Crystal record: Hf5ZrGa2N2 (Amm2)

Hf5ZrGa2N2 was modelled from Zr3GaN (Cmcm; itself a constructed crystal) by replacing 83.3% of the Zr by V in an ordered pattern, then replacing V by Hf.

r2SCAN: meta-GGA DFT, gave the structure
HSE06: hybrid DFT, relaxed for itself
PBEsol: plane-wave DFT, relaxed for itself

Computing times, on virtual CPUs of a shared AMD EPYC server
Method | k-points | One run
r2SCAN | 12×12×4 | 2.2 min on 2 CPUs
PBEsol | 12×12×4 | 3.4 min on 1 CPU
r2SCAN+SOC | 12×12×4 | 2.8 min on 6 CPUs
HSE06 | 11×11×4 | 95 s on 16 CPUs
One run is the wall time to compute the 10-atom cell from scratch, at fixed geometry with those k-points, plus any analysis of its bands, orbitals and charges, which differs between methods.

HSE06 tends to make a metal's bands too wide and its moments too large, so a GGA is often nearer to measurement. The density of states is a broadened average over interpolated bands, and can be 20% or more from the value at the Fermi level itself.

The crystal is orthorhombic (Amm2). Its primitive cell in JSON:
{"lattice_angstrom": [[1.6751, -5.6128, 0.0], [1.6751, 5.6128, 0.0], [0.0, 0.0, 8.7509]], "species": ["N", "N", "Ga", "Ga", "Hf", "Hf", "Hf", "Hf", "Hf", "Zr"], "fractional": [[0.9996, 0.0004, 0.0027], [0.9996, 0.0004, 0.4973], [0.2531, 0.7469, 0.25], [0.7488, 0.2512, 0.75], [0.9502, 0.0498, 0.25], [0.6284, 0.3716, 0.0476], [0.3712, 0.6288, 0.9542], [0.3712, 0.6288, 0.5458], [0.6284, 0.3716, 0.4524], [0.0495, 0.9505, 0.75]]}

Formation energy (eV/atom): r2SCAN gives −1.139, HSE06 gives −1.097, PBEsol gives −1.120
Volume per atom (Å³): r2SCAN gives 16.46, HSE06 gives 16.52, PBEsol gives 16.15
Bulk modulus (GPa): PBEsol gives 167
Density of states at E_F (states/eV per atom): r2SCAN gives 0.47, HSE06 gives 0.38, PBEsol gives 0.50
Shear modulus (GPa): PBEsol gives 103

It has no band gap in r2SCAN, and the states at the Fermi level are mainly Hf d. It has none in HSE06 either.

At 0 K, r2SCAN finds no imaginary vibration at the zone centre.